Relaxed structures from a DFT study of these cases:
- tricarbonyl(trimethylenemethane)ruthenium adsorbed on a full inhibitor layer of bis(dimethylamino)dimethylsilane (bound by SiMe2(NMe2)2 → SiC6H17N2* + ½ H2; 1.9 per nm²), less one molecule per cell, on bare Ru(0001)
- the reaction [C6H17N2Si]* + Ru(tmm)(CO)3 → [C6H17N2Si]Ru(tmm)(CO)2* + CO (Ru(tmm)(CO)3 = tricarbonyl(trimethylenemethane)ruthenium) at a full inhibitor layer of bis(dimethylamino)dimethylsilane (bound by SiMe2(NMe2)2 → SiC6H17N2* + ½ H2; 1.9 per nm²) on bare Ru(0001)
- the reaction Ru(tmm)(CO)3 → Ru(tmm)(CO)2* + CO* (Ru(tmm)(CO)3 = tricarbonyl(trimethylenemethane)ruthenium) at a full inhibitor layer of bis(dimethylamino)dimethylsilane (bound by SiMe2(NMe2)2 → SiC6H17N2* + ½ H2; 1.9 per nm²), less one molecule per cell, on bare Ru(0001)
- the reaction Ru(tmm)(CO)3 → C7H5O3Ru* + H* (by C-H scission; Ru(tmm)(CO)3 = tricarbonyl(trimethylenemethane)ruthenium) at a full inhibitor layer of bis(dimethylamino)dimethylsilane (bound by SiMe2(NMe2)2 → SiC6H17N2* + ½ H2; 1.9 per nm²) on bare Ru(0001)
- the reaction Ru(tmm)(CO)3 → Ru(tmm)(CO)2* + CO* (Ru(tmm)(CO)3 = tricarbonyl(trimethylenemethane)ruthenium) at a full inhibitor layer of bis(dimethylamino)dimethylsilane (bound by SiMe2(NMe2)2 → SiC6H17N2* + ½ H2; 1.9 per nm²) on bare Ru(0001)
- tricarbonyl(trimethylenemethane)ruthenium adsorbed on a full inhibitor layer of bis(dimethylamino)dimethylsilane (bound by SiMe2(NMe2)2 → SiC6H17N2* + ½ H2; 1.9 per nm²) on bare Ru(0001)

They can include metastable forms and reference structures, such as a clean host or a free molecule. Learned potentials proposed many of the starting structures, and made any amorphous part.

A slab (C18H51N6Ru100Si3), relaxed in r2SCAN+rVV10 with the first 50 atoms held:
178
Lattice="13.485 0 0 -6.7425 11.6784 0 0 0 25" pbc="T T F"
Ru 0 1.557 6
Ru 2.697 1.557 6
Ru 5.394 1.557 6
Ru 8.091 1.557 6
Ru 10.788 1.557 6
Ru -1.349 3.893 6
Ru 1.348 3.893 6
Ru 4.045 3.893 6
Ru 6.742 3.893 6
Ru 9.439 3.893 6
Ru -2.697 6.229 6
Ru 0 6.229 6
Ru 2.697 6.229 6
Ru 5.394 6.229 6
Ru 8.091 6.229 6
Ru -4.046 8.564 6
Ru -1.349 8.564 6
Ru 1.348 8.564 6
Ru 4.045 8.564 6
Ru 6.742 8.564 6
Ru -5.394 10.9 6
Ru -2.697 10.9 6
Ru 0 10.9 6
Ru 2.697 10.9 6
Ru 5.394 10.9 6
Ru 1.348 0.779 8.126
Ru 4.045 0.779 8.126
Ru 6.742 0.779 8.126
Ru 9.439 0.779 8.126
Ru 12.136 0.779 8.126
Ru 0 3.114 8.126
Ru 2.697 3.114 8.126
Ru 5.394 3.114 8.126
Ru 8.091 3.114 8.126
Ru 10.788 3.114 8.126
Ru -1.349 5.45 8.126
Ru 1.348 5.45 8.126
Ru 4.045 5.45 8.126
Ru 6.742 5.45 8.126
Ru 9.439 5.45 8.126
Ru -2.697 7.786 8.126
Ru 0 7.786 8.126
Ru 2.697 7.786 8.126
Ru 5.394 7.786 8.126
Ru 8.091 7.786 8.126
Ru -4.046 10.121 8.126
Ru -1.349 10.121 8.126
Ru 1.348 10.121 8.126
Ru 4.045 10.121 8.126
Ru 6.742 10.121 8.126
Ru 8.083 1.571 10.237
Ru 9.444 3.891 10.249
Ru 0 6.225 10.248
Ru 5.398 6.22 10.243
Ru 8.09 6.227 10.249
Ru -4.043 8.571 10.245
Ru -1.345 8.571 10.243
Ru 1.346 8.562 10.228
Ru 4.042 8.575 10.242
Ru 6.747 8.57 10.24
Ru -5.392 10.905 10.236
Ru 2.695 10.888 10.249
Ru -0.01 1.566 10.276
Ru 2.696 1.554 10.258
Ru 5.387 1.571 10.265
Ru 10.806 1.561 10.274
Ru -1.343 3.884 10.254
Ru 1.345 3.884 10.263
Ru 4.057 3.891 10.259
Ru 6.733 3.902 10.282
Ru -2.701 6.228 10.254
Ru 2.704 6.218 10.252
Ru -2.68 10.903 10.265
Ru -0.008 10.886 10.252
Ru 5.394 10.909 10.25
Ru 1.394 0.775 12.286
Ru 4.023 0.776 12.289
Ru 6.748 0.762 12.293
Ru 9.439 0.756 12.263
Ru 2.684 3.099 12.288
Ru 8.092 3.134 12.279
Ru 10.736 3.103 12.347
Ru -1.358 5.476 12.289
Ru 1.344 5.485 12.275
Ru 4.016 5.5 12.33
Ru 9.447 5.471 12.28
Ru -2.718 7.782 12.285
Ru 0.02 7.764 12.267
Ru 2.669 7.804 12.283
Ru 5.392 7.834 12.256
Ru 8.128 7.824 12.279
Ru -4.064 10.135 12.287
Ru 4.062 10.084 12.291
Ru 6.763 10.096 12.272
Ru 1.343 10.15 12.337
Ru 12.157 0.731 12.386
Ru 5.392 3.128 12.409
Ru 0.008 3.152 12.418
Ru 6.769 5.512 12.377
Ru -1.366 10.064 12.398
C 1.052 11.369 14.083
H 6.94 0.458 14.164
H -1.706 5.01 14.427
C 3.834 5.894 14.436
H 8.671 0.228 14.478
C 10.341 2.829 14.454
H 0.964 0.654 14.596
H 3.196 3.354 14.591
N 12.321 0.588 14.68
H 9.515 2.144 14.69
N 6.797 5.819 14.653
H 3.869 6.962 14.688
H 7.667 7.747 14.691
H 5.897 7.761 14.688
H -2.689 8.174 14.694
H 3.852 1.745 14.84
N 5.282 3.296 14.754
N -0.308 3.424 14.776
H -0.024 5.509 14.789
H 8.886 5.806 14.827
H -0.994 7.667 14.805
H 1.302 7.855 14.845
N -1.308 9.765 14.834
H 4.689 10.352 14.764
H 7.009 10.728 14.814
H 10.085 3.784 14.92
H 8.134 4.213 14.926
H 2.891 5.524 14.854
H -3.299 10.429 14.929
H 7.245 2.534 14.985
C -0.811 4.79 15.037
H 4.652 0.019 15.108
H 10.33 0.008 15.149
C 0.161 0.103 15.102
C 3.955 2.79 15.137
C 6.774 7.235 15.079
Si 11.893 2.251 15.197
Si 5.268 5.045 15.17
C 8.025 5.248 15.226
C -1.719 8.392 15.172
H 1.573 4.116 15.346
Si 0.388 10.16 15.321
C 4.604 11.323 15.275
H 1.409 2.359 15.414
C -2.329 10.673 15.38
C 6.29 2.521 15.507
H 5.969 1.484 15.587
C 0.901 3.299 15.604
C 1.355 8.596 15.648
H 2.409 8.881 15.743
H -1.091 4.929 16.093
H 0.293 0.186 16.192
H 3.767 2.878 16.219
H 6.784 7.312 16.177
H 8.033 5.325 16.323
H -1.851 8.263 16.258
H 4.801 11.182 16.346
H 8.338 0.91 16.426
H 6.421 2.901 16.527
H -2.406 10.597 16.473
H 1.045 8.131 16.59
H 0.664 3.379 16.674
N 0.288 10.996 16.859
C 11.809 2.187 17.084
C 5.246 5.164 17.059
C 7.992 0.319 17.273
H 4.999 6.192 17.336
H 10.883 1.692 17.387
H -1.704 3.194 17.507
H 4.459 4.535 17.483
H -0.847 1.657 17.561
H 6.18 4.903 17.562
H -0.883 9.465 17.709
H 2.135 11.555 17.763
H 7.538 1.011 17.995
C -0.215 10.272 18.012
H 0.596 9.823 18.608
H -0.78 10.94 18.675

A slab (C25H57N6O3Ru101Si3), relaxed in r2SCAN+rVV10 with the first 50 atoms held:
195
Lattice="13.485 0 0 -6.7425 11.6784 0 0 0 30" pbc="T T F"
Ru 0 1.557 6
Ru 2.697 1.557 6
Ru 5.394 1.557 6
Ru 8.091 1.557 6
Ru 10.788 1.557 6
Ru -1.349 3.893 6
Ru 1.348 3.893 6
Ru 4.045 3.893 6
Ru 6.742 3.893 6
Ru 9.439 3.893 6
Ru -2.697 6.229 6
Ru 0 6.229 6
Ru 2.697 6.229 6
Ru 5.394 6.229 6
Ru 8.091 6.229 6
Ru -4.046 8.564 6
Ru -1.349 8.564 6
Ru 1.348 8.564 6
Ru 4.045 8.564 6
Ru 6.742 8.564 6
Ru -5.394 10.9 6
Ru -2.697 10.9 6
Ru 0 10.9 6
Ru 2.697 10.9 6
Ru 5.394 10.9 6
Ru 1.348 0.779 8.126
Ru 4.045 0.779 8.126
Ru 6.742 0.779 8.126
Ru 9.439 0.779 8.126
Ru 12.136 0.779 8.126
Ru 0 3.114 8.126
Ru 2.697 3.114 8.126
Ru 5.394 3.114 8.126
Ru 8.091 3.114 8.126
Ru 10.788 3.114 8.126
Ru -1.349 5.45 8.126
Ru 1.348 5.45 8.126
Ru 4.045 5.45 8.126
Ru 6.742 5.45 8.126
Ru 9.439 5.45 8.126
Ru -2.697 7.786 8.126
Ru 0 7.786 8.126
Ru 2.697 7.786 8.126
Ru 5.394 7.786 8.126
Ru 8.091 7.786 8.126
Ru -4.046 10.121 8.126
Ru -1.349 10.121 8.126
Ru 1.348 10.121 8.126
Ru 4.045 10.121 8.126
Ru 6.742 10.121 8.126
Ru 2.69 1.555 10.245
Ru 5.396 1.563 10.249
Ru 8.085 1.555 10.241
Ru 2.704 6.22 10.25
Ru 5.398 6.219 10.25
Ru 8.087 6.225 10.248
Ru -1.349 8.584 10.219
Ru 6.743 8.569 10.249
Ru -5.398 10.907 10.238
Ru 2.695 10.901 10.245
Ru 5.392 10.902 10.245
Ru -0.01 1.56 10.272
Ru 10.801 1.558 10.252
Ru -1.34 3.881 10.253
Ru 1.345 3.886 10.265
Ru 4.058 3.892 10.256
Ru 6.734 3.902 10.274
Ru 9.444 3.891 10.252
Ru -2.7 6.226 10.255
Ru 0.003 6.231 10.258
Ru -4.046 8.563 10.251
Ru 1.346 8.562 10.26
Ru 4.041 8.565 10.256
Ru -2.682 10.9 10.254
Ru -0.017 10.897 10.254
Ru 4.046 0.749 12.284
Ru 6.741 0.744 12.29
Ru 1.39 0.766 12.283
Ru 9.394 0.764 12.267
Ru 2.683 3.094 12.273
Ru 8.099 3.104 12.27
Ru 10.74 3.117 12.343
Ru -1.357 5.436 12.281
Ru 1.35 5.469 12.279
Ru 4.015 5.474 12.347
Ru 9.443 5.466 12.282
Ru -2.702 7.787 12.32
Ru 0.002 7.786 12.328
Ru 2.678 7.797 12.294
Ru 5.386 7.828 12.27
Ru 8.115 7.817 12.273
Ru -4.088 10.145 12.287
Ru 1.377 10.135 12.297
Ru 4.023 10.082 12.286
Ru 6.764 10.1 12.282
Ru 12.128 0.726 12.372
Ru 0.018 3.118 12.408
Ru 5.415 3.109 12.369
Ru 6.772 5.5 12.381
Ru -1.354 10.093 12.423
H -2.285 7.882 14.121
C -1.393 8.649 14.059
H -0.461 7.942 14.166
C 10.421 3.03 14.468
C 3.836 5.643 14.494
N 12.048 0.543 14.64
H 4.127 1.509 14.639
H 3.347 3.084 14.599
N 5.435 3.145 14.632
H -1.3 5 14.603
H 5.65 7.622 14.595
N -0.147 3.208 14.723
N 6.768 5.794 14.659
H 7.413 7.805 14.663
H 4.108 10.477 14.68
H -2.843 11.078 14.726
H 0.655 0.196 14.84
H 9.926 0.308 14.752
H 6.393 1.296 14.848
H 9.529 2.464 14.761
H 8.852 5.984 14.828
H 3.76 6.689 14.811
H 6.392 10.432 14.807
H 7.486 2.666 14.877
H 10.313 4.034 14.888
H 0.442 5.234 14.85
H 2.924 5.16 14.857
H -4.142 9.106 14.947
H 0.252 10.821 14.862
H 1.519 1.931 15.011
C 4.169 2.524 15.04
C 6.569 7.21 15.034
H 8.251 4.348 15.104
C -0.413 4.606 15.12
C 4.097 11.496 15.098
Si 11.893 2.247 15.184
C 6.511 2.322 15.213
Si 5.331 4.859 15.183
C 6.449 11.464 15.184
C 8.042 5.395 15.283
H 1.767 3.624 15.444
H 1.761 10.073 15.373
C 1.057 2.801 15.474
C 0.811 10.49 15.741
C -2.775 11.177 15.821
H -2.335 6.569 16.019
Si -1.421 8.859 15.961
C -4.105 9.215 16.043
H 4.055 2.483 16.135
H 6.517 7.326 16.128
H -1.831 11.66 16.075
H 3.151 0.129 16.173
H -0.58 4.682 16.201
H 4.077 11.415 16.194
H 6.47 2.315 16.311
H -4.952 9.837 16.341
H 6.419 11.435 16.283
H 8.031 5.587 16.365
H 1.038 11.366 16.367
H 0.833 2.595 16.528
H -4.211 8.237 16.513
N 0.071 9.492 16.482
N -2.846 9.859 16.471
C -1.744 7.179 16.707
H -0.803 6.658 16.886
C 11.818 2.188 17.068
C 5.385 4.809 17.063
H 1.808 8.666 17.326
H 10.829 1.827 17.36
H -1.569 3.189 17.496
H 4.509 4.29 17.459
H 6.27 4.326 17.484
H 5.343 5.826 17.462
H 12.558 1.55 17.557
C 0.812 9.014 17.634
H -2.28 7.234 17.654
H -5.238 11.652 17.765
H 0.3 8.19 18.126
H 7.926 9.278 18.436
H 0.95 9.812 18.375
C 2.156 0.099 18.624
O 6.188 0.575 18.611
C -1.421 11.489 18.611
Ru -2.87 10.301 18.73
H 2.417 1.121 18.874
C -4.896 9.459 19.274
C -1.902 8.893 19.485
C -4.646 10.808 19.67
H -4.872 8.686 20.032
O -1.383 8.067 20.105
C -3.624 10.956 20.67
H 3.427 0.277 20.95
H -3.548 10.208 21.45
O 4.122 10.876 21.365
C 4.185 11.376 22.372

A slab (C24H57N6O2Ru101Si3), relaxed in r2SCAN+rVV10 with the first 50 atoms held:
193
Lattice="13.485 0 0 -6.7425 11.6784 0 0 0 30" pbc="T T F"
Ru 0 1.557 6
Ru 2.697 1.557 6
Ru 5.394 1.557 6
Ru 8.091 1.557 6
Ru 10.788 1.557 6
Ru -1.349 3.893 6
Ru 1.348 3.893 6
Ru 4.045 3.893 6
Ru 6.742 3.893 6
Ru 9.439 3.893 6
Ru -2.697 6.229 6
Ru 0 6.229 6
Ru 2.697 6.229 6
Ru 5.394 6.229 6
Ru 8.091 6.229 6
Ru -4.046 8.564 6
Ru -1.349 8.564 6
Ru 1.348 8.564 6
Ru 4.045 8.564 6
Ru 6.742 8.564 6
Ru -5.394 10.9 6
Ru -2.697 10.9 6
Ru 0 10.9 6
Ru 2.697 10.9 6
Ru 5.394 10.9 6
Ru 1.348 0.779 8.126
Ru 4.045 0.779 8.126
Ru 6.742 0.779 8.126
Ru 9.439 0.779 8.126
Ru 12.136 0.779 8.126
Ru 0 3.114 8.126
Ru 2.697 3.114 8.126
Ru 5.394 3.114 8.126
Ru 8.091 3.114 8.126
Ru 10.788 3.114 8.126
Ru -1.349 5.45 8.126
Ru 1.348 5.45 8.126
Ru 4.045 5.45 8.126
Ru 6.742 5.45 8.126
Ru 9.439 5.45 8.126
Ru -2.697 7.786 8.126
Ru 0 7.786 8.126
Ru 2.697 7.786 8.126
Ru 5.394 7.786 8.126
Ru 8.091 7.786 8.126
Ru -4.046 10.121 8.126
Ru -1.349 10.121 8.126
Ru 1.348 10.121 8.126
Ru 4.045 10.121 8.126
Ru 6.742 10.121 8.126
Ru 2.69 1.555 10.245
Ru 5.396 1.563 10.249
Ru 8.085 1.555 10.241
Ru 5.398 6.219 10.25
Ru 8.088 6.225 10.248
Ru -1.349 8.584 10.218
Ru 6.744 8.569 10.249
Ru -5.398 10.907 10.238
Ru 2.696 10.901 10.245
Ru 5.392 10.902 10.245
Ru -0.01 1.56 10.272
Ru 10.801 1.558 10.253
Ru -1.34 3.881 10.253
Ru 1.345 3.886 10.265
Ru 4.058 3.892 10.255
Ru 6.734 3.902 10.274
Ru 9.445 3.891 10.252
Ru -2.7 6.226 10.255
Ru 0.004 6.231 10.258
Ru 2.704 6.22 10.25
Ru -4.046 8.563 10.252
Ru 1.346 8.561 10.26
Ru 4.041 8.565 10.257
Ru -2.682 10.9 10.254
Ru -0.017 10.897 10.254
Ru 4.046 0.749 12.283
Ru 6.741 0.745 12.289
Ru 1.39 0.765 12.283
Ru 9.394 0.764 12.266
Ru 2.682 3.093 12.273
Ru 8.099 3.104 12.27
Ru 10.74 3.117 12.344
Ru -1.357 5.436 12.281
Ru 1.35 5.469 12.28
Ru 4.014 5.474 12.347
Ru 9.443 5.467 12.282
Ru -2.701 7.787 12.322
Ru 0.002 7.786 12.329
Ru 2.678 7.796 12.294
Ru 5.386 7.827 12.27
Ru 8.116 7.817 12.273
Ru -4.088 10.146 12.287
Ru 1.377 10.135 12.297
Ru 4.023 10.082 12.286
Ru 6.764 10.1 12.283
Ru 12.128 0.725 12.373
Ru 0.017 3.118 12.408
Ru 5.415 3.109 12.368
Ru 6.772 5.5 12.381
Ru -1.353 10.092 12.422
H -2.281 7.879 14.124
C -1.39 8.649 14.062
H -0.456 7.944 14.167
C 10.419 3.028 14.469
C 3.831 5.64 14.493
N 12.048 0.543 14.641
H 4.129 1.506 14.631
H 3.347 3.08 14.603
N 5.435 3.144 14.63
H -1.302 5 14.606
H 5.64 7.619 14.585
H 9.926 0.306 14.75
N -0.15 3.207 14.723
N 6.763 5.794 14.659
H 7.403 7.807 14.666
H 4.109 10.476 14.677
H -2.856 11.052 14.702
H 0.654 0.195 14.842
H 6.398 1.297 14.85
H 9.527 2.463 14.761
H 8.845 5.994 14.838
H 3.755 6.686 14.81
H 6.392 10.431 14.808
H 7.488 2.67 14.868
H 10.31 4.032 14.889
H 0.44 5.233 14.85
H 2.919 5.157 14.855
H 0.263 10.823 14.853
H 1.518 1.932 15.005
C 4.172 2.519 15.038
C 6.557 7.21 15.031
H -4.148 9.065 14.981
H 8.251 4.355 15.109
C -0.415 4.605 15.122
C 4.097 11.495 15.096
Si 11.891 2.246 15.186
C 6.514 2.325 15.21
Si 5.327 4.856 15.181
C 6.448 11.463 15.185
C 8.036 5.401 15.289
H 1.765 3.624 15.441
H 1.765 10.055 15.358
C 1.056 2.8 15.471
C 0.824 10.487 15.73
C -2.781 11.171 15.795
Si -1.417 8.867 15.962
H -1.837 11.661 16.034
H 3.146 0.128 16.14
H 4.061 2.47 16.133
H -2.352 6.586 16.053
H 6.495 7.327 16.124
C -4.104 9.21 16.072
H -0.58 4.682 16.203
H 4.075 11.412 16.192
H 6.479 2.323 16.308
H 6.418 11.434 16.284
H 8.019 5.591 16.371
H -4.948 9.845 16.354
H 1.068 11.363 16.35
H 0.834 2.592 16.526
N 0.074 9.505 16.482
N -2.842 9.866 16.473
H -4.21 8.25 16.576
C -1.728 7.19 16.718
H -0.785 6.662 16.858
C 11.82 2.186 17.07
C 5.38 4.805 17.061
H 1.794 8.611 17.289
H 10.835 1.817 17.369
H -1.572 3.187 17.497
H 4.503 4.286 17.455
H 6.264 4.32 17.482
H 5.339 5.821 17.462
H 12.567 1.554 17.555
C 0.825 9.009 17.62
H 1.557 0.061 17.741
H -2.226 7.248 17.686
H 0.29 8.218 18.139
H 1.021 9.81 18.344
O 6.262 0.576 18.548
H 7.931 9.396 18.475
C 2.218 0.196 18.591
C -1.365 11.511 18.567
Ru -2.842 10.362 18.721
H 2.504 1.218 18.811
C -4.88 9.582 19.304
C -1.897 8.949 19.495
C -4.597 10.935 19.664
O -1.391 8.122 20.125
H -4.867 8.828 20.081
C -3.562 11.083 20.649
H 3.516 0.403 20.9
H -3.501 10.356 21.45

A slab (C19H40N4O3Ru101Si2), relaxed in r2SCAN+rVV10 with the first 50 atoms held:
169
Lattice="13.485 0 0 -6.7425 11.6784 0 0 0 25" pbc="T T F"
Ru 0 1.557 6
Ru 2.697 1.557 6
Ru 5.394 1.557 6
Ru 8.091 1.557 6
Ru 10.788 1.557 6
Ru -1.349 3.893 6
Ru 1.348 3.893 6
Ru 4.045 3.893 6
Ru 6.742 3.893 6
Ru 9.439 3.893 6
Ru -2.697 6.229 6
Ru 0 6.229 6
Ru 2.697 6.229 6
Ru 5.394 6.229 6
Ru 8.091 6.229 6
Ru -4.046 8.564 6
Ru -1.349 8.564 6
Ru 1.348 8.564 6
Ru 4.045 8.564 6
Ru 6.742 8.564 6
Ru -5.394 10.9 6
Ru -2.697 10.9 6
Ru 0 10.9 6
Ru 2.697 10.9 6
Ru 5.394 10.9 6
Ru 1.348 0.779 8.126
Ru 4.045 0.779 8.126
Ru 6.742 0.779 8.126
Ru 9.439 0.779 8.126
Ru 12.136 0.779 8.126
Ru 0 3.114 8.126
Ru 2.697 3.114 8.126
Ru 5.394 3.114 8.126
Ru 8.091 3.114 8.126
Ru 10.788 3.114 8.126
Ru -1.349 5.45 8.126
Ru 1.348 5.45 8.126
Ru 4.045 5.45 8.126
Ru 6.742 5.45 8.126
Ru 9.439 5.45 8.126
Ru -2.697 7.786 8.126
Ru 0 7.786 8.126
Ru 2.697 7.786 8.126
Ru 5.394 7.786 8.126
Ru 8.091 7.786 8.126
Ru -4.046 10.121 8.126
Ru -1.349 10.121 8.126
Ru 1.348 10.121 8.126
Ru 4.045 10.121 8.126
Ru 6.742 10.121 8.126
Ru 5.39 1.556 10.25
Ru 8.089 1.566 10.241
Ru 10.801 1.56 10.249
Ru 4.067 3.891 10.245
Ru -0.003 6.223 10.25
Ru 2.704 6.233 10.241
Ru 5.409 6.23 10.225
Ru -4.032 8.557 10.219
Ru -1.369 8.561 10.202
Ru 1.339 8.561 10.24
Ru -5.396 10.915 10.237
Ru 2.694 10.896 10.239
Ru 5.393 10.903 10.246
Ru -0.007 1.565 10.278
Ru 2.693 1.562 10.263
Ru -1.343 3.877 10.259
Ru 1.342 3.882 10.266
Ru 6.734 3.906 10.28
Ru 9.449 3.891 10.261
Ru 8.084 6.219 10.279
Ru -2.7 6.254 10.271
Ru 4.045 8.565 10.26
Ru 6.744 8.566 10.254
Ru -2.686 10.902 10.272
Ru -0.013 10.881 10.255
Ru 9.416 0.757 12.248
Ru 1.38 0.766 12.286
Ru 4.021 0.778 12.298
Ru 6.79 0.778 12.273
Ru 2.723 3.111 12.294
Ru 8.101 3.132 12.281
Ru 10.749 3.115 12.345
Ru -1.379 5.447 12.288
Ru 1.354 5.445 12.254
Ru 4.015 5.426 12.271
Ru 9.443 5.441 12.294
Ru 2.707 7.807 12.314
Ru 5.392 7.813 12.281
Ru 8.108 7.785 12.308
Ru -4.056 10.147 12.314
Ru 1.392 10.148 12.286
Ru 4.04 10.105 12.269
Ru 6.728 10.124 12.268
Ru 12.125 0.728 12.377
Ru 0.004 3.106 12.403
Ru 5.417 3.066 12.371
Ru 6.715 5.493 12.395
Ru -0.012 7.703 12.379
Ru -2.694 7.811 12.441
Ru -1.308 10.167 12.466
C -4.01 8.587 13.982
C 0.858 7.844 14.08
H -4.313 9.716 14.093
C 3.403 4.85 14.217
H 8.467 8.049 14.16
C -0.552 10.523 14.209
H 2.937 3.835 14.288
C 10.406 3.041 14.466
H 7.623 3.39 14.512
H 4.621 7.181 14.488
N 12.019 0.547 14.648
H -1.23 4.994 14.602
O 1.984 7.746 14.553
H 6.247 7.927 14.576
H 9.532 2.442 14.741
N 5.564 2.978 14.655
H 2.717 5.544 14.714
N 6.252 5.815 14.745
Ru -1.072 8.465 14.717
H 4.084 10.474 14.685
H 0.63 0.212 14.821
H 9.895 0.296 14.785
H 4.873 0.985 14.764
N -0.133 3.179 14.765
H 6.372 10.44 14.785
H 7.219 1.69 14.87
H 1.587 1.954 14.933
H 10.252 4.036 14.901
H 0.505 5.194 14.882
O -0.001 11.296 14.94
H -2.916 6.26 15.05
C 5.604 7.131 14.978
C 6.954 2.726 15.072
C -0.367 4.592 15.144
Si 4.984 4.598 15.114
C 4.075 11.489 15.112
H 3.661 2.197 15.187
Si 11.875 2.255 15.189
C -3.196 8.396 15.213
C 6.432 11.47 15.17
C 4.712 1.936 15.275
H 8.147 5.011 15.313
C 1.047 2.696 15.524
H 7.988 6.746 15.482
H -2.924 10.515 15.523
C 7.461 5.8 15.601
C -2.638 7.142 15.618
H 1.713 3.533 15.723
C -2.655 9.524 15.876
H 5.458 7.329 16.049
H 7.096 2.918 16.147
H -0.554 4.71 16.221
H 4.071 11.396 16.207
H 4.968 1.809 16.334
C -0.094 8.458 16.306
H 6.42 11.427 16.269
H 0.767 2.265 16.491
H 7.202 5.695 16.662
H -2.442 6.989 16.674
H -2.393 9.445 16.924
C 4.735 4.608 16.978
C 11.759 2.193 17.073
H 3.893 3.961 17.234
H 10.74 1.908 17.345
H 4.479 5.61 17.332
O 0.526 8.436 17.278
H -1.552 3.18 17.508
H 12.436 1.494 17.569
H 5.599 4.263 17.551

A slab (C19H40N4O3Ru101Si2), relaxed in r2SCAN+rVV10 with the first 50 atoms held:
169
Lattice="13.485 0 0 -6.7425 11.6784 0 0 0 25" pbc="T T F"
Ru 0 1.557 6
Ru 2.697 1.557 6
Ru 5.394 1.557 6
Ru 8.091 1.557 6
Ru 10.788 1.557 6
Ru -1.349 3.893 6
Ru 1.348 3.893 6
Ru 4.045 3.893 6
Ru 6.742 3.893 6
Ru 9.439 3.893 6
Ru -2.697 6.229 6
Ru 0 6.229 6
Ru 2.697 6.229 6
Ru 5.394 6.229 6
Ru 8.091 6.229 6
Ru -4.046 8.564 6
Ru -1.349 8.564 6
Ru 1.348 8.564 6
Ru 4.045 8.564 6
Ru 6.742 8.564 6
Ru -5.394 10.9 6
Ru -2.697 10.9 6
Ru 0 10.9 6
Ru 2.697 10.9 6
Ru 5.394 10.9 6
Ru 1.348 0.779 8.126
Ru 4.045 0.779 8.126
Ru 6.742 0.779 8.126
Ru 9.439 0.779 8.126
Ru 12.136 0.779 8.126
Ru 0 3.114 8.126
Ru 2.697 3.114 8.126
Ru 5.394 3.114 8.126
Ru 8.091 3.114 8.126
Ru 10.788 3.114 8.126
Ru -1.349 5.45 8.126
Ru 1.348 5.45 8.126
Ru 4.045 5.45 8.126
Ru 6.742 5.45 8.126
Ru 9.439 5.45 8.126
Ru -2.697 7.786 8.126
Ru 0 7.786 8.126
Ru 2.697 7.786 8.126
Ru 5.394 7.786 8.126
Ru 8.091 7.786 8.126
Ru -4.046 10.121 8.126
Ru -1.349 10.121 8.126
Ru 1.348 10.121 8.126
Ru 4.045 10.121 8.126
Ru 6.742 10.121 8.126
Ru 2.689 1.546 10.248
Ru 8.089 1.564 10.238
Ru -2.699 6.24 10.207
Ru 5.4 6.216 10.246
Ru -4.04 8.574 10.25
Ru -1.362 8.572 10.232
Ru 1.352 8.56 10.25
Ru 4.045 8.559 10.245
Ru -5.386 10.895 10.244
Ru -2.704 10.908 10.218
Ru 0.012 10.903 10.218
Ru 2.709 10.887 10.24
Ru -0.013 1.562 10.294
Ru 5.392 1.553 10.252
Ru 10.804 1.563 10.252
Ru -1.338 3.876 10.277
Ru 1.338 3.887 10.255
Ru 4.06 3.895 10.251
Ru 6.733 3.903 10.274
Ru 9.444 3.893 10.262
Ru 0.003 6.224 10.258
Ru 2.704 6.221 10.253
Ru 8.079 6.232 10.279
Ru 6.756 8.571 10.25
Ru 5.398 10.901 10.261
Ru 6.764 0.783 12.249
Ru 1.354 0.767 12.292
Ru 4.019 0.783 12.273
Ru 9.412 0.779 12.252
Ru 2.695 3.083 12.262
Ru 8.093 3.117 12.27
Ru 3.999 5.434 12.318
Ru -1.357 5.481 12.291
Ru 1.332 5.482 12.28
Ru 9.434 5.47 12.287
Ru 0.041 7.753 12.284
Ru 2.681 7.777 12.288
Ru 5.391 7.802 12.28
Ru 8.066 7.822 12.292
Ru -1.345 10.145 12.342
Ru 1.385 10.111 12.31
Ru 4.047 10.058 12.263
Ru 6.743 10.101 12.295
Ru 12.101 0.721 12.386
Ru 0.01 3.1 12.416
Ru 5.398 3.054 12.368
Ru 10.74 3.112 12.355
Ru 6.732 5.477 12.404
Ru -2.703 7.783 12.406
Ru -4.027 10.129 12.637
C -2.645 6.379 14.025
C -0.286 10.005 14.029
H -1.806 5.59 14.091
H 9.888 5.797 14.2
H 9.558 0.595 14.38
C 3.561 5.144 14.399
C -4.32 10.564 14.407
C 10.444 3.109 14.497
O 0.807 10.281 14.506
H 3.507 10.631 14.55
N 11.704 0.494 14.635
H 1.315 1.362 14.633
H 7.588 2.834 14.641
N 5.475 2.866 14.624
H 2.77 4.401 14.571
H 5.107 7.286 14.55
H 4.643 0.932 14.698
H 3.463 2.237 14.742
Ru -2.057 9.255 14.654
H 6.818 1.255 14.808
H 9.516 2.622 14.807
N -0.097 2.942 14.803
N 6.458 5.641 14.752
H 6.816 7.723 14.798
H 5.767 10.238 14.821
H 10.408 4.11 14.927
H 3.207 6.07 14.869
C 3.594 11.673 14.886
H 0.67 4.907 15.014
C 4.437 1.933 15.106
C 6.751 2.311 15.102
C 6.03 7.02 15.089
H -0.236 7.158 15.07
Si 11.82 2.182 15.222
Si 5.101 4.541 15.163
H 8.168 4.476 15.248
C -2.406 7.223 15.224
C 1.061 2.186 15.303
C 5.854 11.215 15.317
H -6.6 11.528 15.266
H 1.909 2.863 15.35
H 8.368 6.211 15.392
C -0.051 4.251 15.507
H -1.02 4.743 15.496
H -4.426 7.987 15.483
O -4.636 10.93 15.482
C 7.675 5.391 15.551
C -1.072 7.59 15.617
C -3.415 7.988 15.867
H 10.091 0.014 15.958
H 4.434 1.852 16.2
H 6.835 2.365 16.197
H 5.841 7.134 16.167
C -1.863 10.338 16.152
H 0.901 1.79 16.314
H 5.565 11.099 16.37
H 0.242 4.112 16.555
H 7.448 5.351 16.624
H -0.879 7.799 16.663
H -3.304 8.237 16.915
C 4.976 4.466 17.042
C 11.745 2.108 17.104
O -1.708 10.996 17.089
H 4.036 3.98 17.313
H 10.838 1.586 17.419
H 11.68 3.119 17.512
H 5.782 3.922 17.54
H 4.943 5.47 17.471
H -0.895 1.61 17.584
